Relaxed surfaces of CoB (Cmcm)

Miller indices refer to the conventional cell with roughly a = 2.8 Å, b = 7.3 Å, c = 3.0 Å. A slab's termination, or an adsorbate's site, needn't be the most stable one. Unless it was free, the lattice is the bulk crystal's, which may come from another functional.

A (111) slab with H2O added as an adsorbate (B40Co40H2O, net moment 0.2 μB), relaxed in r2SCAN with the first 40 atoms held:
83
Lattice="-4.3774 6.301 0 -5.3821 -6.301 0 0 0 22.6704" pbc="T T F"
B -4.407 -0.842 5.841
B -6.595 2.308 5.841
B -1.716 2.308 5.841
B -3.904 5.459 5.841
Co -5.424 -2.695 6.015
Co -7.613 0.456 6.015
Co -2.733 0.456 6.015
Co -4.921 3.606 6.015
B -3.943 -4.002 6.309
B -6.132 -0.852 6.309
B -1.252 -0.852 6.309
B -3.441 2.299 6.309
Co -5.646 -5.299 6.373
Co -7.835 -2.148 6.373
Co -2.955 -2.148 6.373
Co -5.144 1.002 6.373
B -6.309 -2.181 7.728
B -8.497 0.969 7.728
B -3.618 0.969 7.728
B -5.806 4.12 7.728
Co -4.63 -0.941 7.904
Co -6.819 2.209 7.904
Co -1.939 2.209 7.904
Co -4.128 5.36 7.904
Co -4.806 -3.493 8.326
Co -6.995 -0.343 8.326
Co -2.115 -0.343 8.326
Co -4.304 2.808 8.326
B -5.816 -5.365 8.441
B -8.005 -2.214 8.441
B -3.125 -2.214 8.441
B -5.314 0.936 8.441
B -3.296 -3.505 9.746
B -5.484 -0.354 9.746
B -0.605 -0.354 9.746
B -2.793 2.796 9.746
Co -6.488 -2.245 9.846
Co -8.677 0.905 9.846
Co -3.797 0.905 9.846
Co -5.985 4.056 9.846
Co -3.975 -1.634 10.32
Co -6.168 1.507 10.313
Co -1.29 1.506 10.327
Co -3.478 4.669 10.331
B -4.982 -3.524 10.422
B -7.172 -0.378 10.422
B -2.285 -0.375 10.431
B -4.482 2.778 10.425
B -5.151 -4.817 11.721
B -7.349 -1.667 11.733
B -2.455 -1.671 11.726
B -4.653 1.487 11.721
Co -3.469 -3.539 11.836
Co -5.659 -0.39 11.838
Co -2.972 2.766 11.843
Co -0.767 -0.392 11.88
Co -5.837 -2.939 12.258
Co -8.015 0.219 12.258
Co -3.147 0.208 12.263
Co -5.323 3.366 12.274
B -4.161 -1.703 12.434
B -6.342 1.455 12.433
B -1.472 1.457 12.435
B -3.659 4.61 12.489
Co -5.319 -4.885 13.774
B -4.339 -3.032 13.848
Co -7.5 -1.725 13.792
Co -2.644 -1.744 13.785
B -1.646 0.121 13.837
Co -4.821 1.414 13.791
B -3.84 3.283 13.845
B -6.516 0.12 13.856
Co -7.236 1.961 14.146
Co -2.353 1.968 14.148
Co -5.04 -1.188 14.15
B -6.062 -3.039 14.327
B -8.243 0.12 14.301
B -3.364 0.111 14.328
B -5.57 3.241 14.313
Co -4.563 5.112 14.283
O -4.729 5.334 16.383
H -1.294 -1.108 16.543
H -0.212 -0.018 16.504

A (111) slab with NH3 added as an adsorbate (B40Co40H3N, net moment 0.4 μB), relaxed in r2SCAN with the first 40 atoms held:
84
Lattice="-4.3774 6.301 0 -5.3821 -6.301 0 0 0 22.6704" pbc="T T F"
B -4.407 -0.842 5.841
B -6.595 2.308 5.841
B -1.716 2.308 5.841
B -3.904 5.459 5.841
Co -5.424 -2.695 6.015
Co -7.613 0.456 6.015
Co -2.733 0.456 6.015
Co -4.921 3.606 6.015
B -3.943 -4.002 6.309
B -6.132 -0.852 6.309
B -1.252 -0.852 6.309
B -3.441 2.299 6.309
Co -5.646 -5.299 6.373
Co -7.835 -2.148 6.373
Co -2.955 -2.148 6.373
Co -5.144 1.002 6.373
B -6.309 -2.181 7.728
B -8.497 0.969 7.728
B -3.618 0.969 7.728
B -5.806 4.12 7.728
Co -4.63 -0.941 7.904
Co -6.819 2.209 7.904
Co -1.939 2.209 7.904
Co -4.128 5.36 7.904
Co -4.806 -3.493 8.326
Co -6.995 -0.343 8.326
Co -2.115 -0.343 8.326
Co -4.304 2.808 8.326
B -5.816 -5.365 8.441
B -8.005 -2.214 8.441
B -3.125 -2.214 8.441
B -5.314 0.936 8.441
B -3.296 -3.505 9.746
B -5.484 -0.354 9.746
B -0.605 -0.354 9.746
B -2.793 2.796 9.746
Co -6.488 -2.245 9.846
Co -8.677 0.905 9.846
Co -3.797 0.905 9.846
Co -5.985 4.056 9.846
Co -3.98 -1.647 10.332
Co -6.169 1.519 10.328
Co -1.283 1.52 10.323
Co -3.48 4.651 10.304
B -4.974 -3.526 10.436
B -7.176 -0.371 10.424
B -2.293 -0.373 10.421
B -4.481 2.774 10.424
B -5.142 -4.823 11.732
B -7.349 -1.659 11.719
B -2.46 -1.665 11.725
B -4.66 1.486 11.731
Co -5.664 -0.385 11.833
Co -0.78 -0.39 11.825
Co -2.969 2.764 11.841
Co -3.457 -3.544 11.89
Co -5.84 -2.939 12.266
Co -8.012 0.213 12.28
Co -3.144 0.218 12.258
Co -5.326 3.37 12.26
B -4.162 -1.695 12.438
B -1.463 1.444 12.438
B -3.653 4.614 12.429
B -6.351 1.457 12.485
Co -5.335 -4.882 13.79
Co -7.514 -1.732 13.794
Co -2.63 -1.725 13.776
B -6.533 0.144 13.837
Co -4.807 1.43 13.787
B -4.328 -3.028 13.866
B -1.647 0.125 13.852
B -3.827 3.278 13.859
Co -5.046 -1.177 14.143
Co -2.348 1.971 14.149
Co -4.545 5.119 14.145
B -6.058 -3.025 14.33
B -8.263 0.101 14.304
B -3.372 0.121 14.328
Co -7.248 1.979 14.309
B -5.556 3.276 14.298
N -7.34 2.069 16.32
H -3.879 -4.514 16.647
H -7.163 3.019 16.626
H -6.642 1.459 16.731
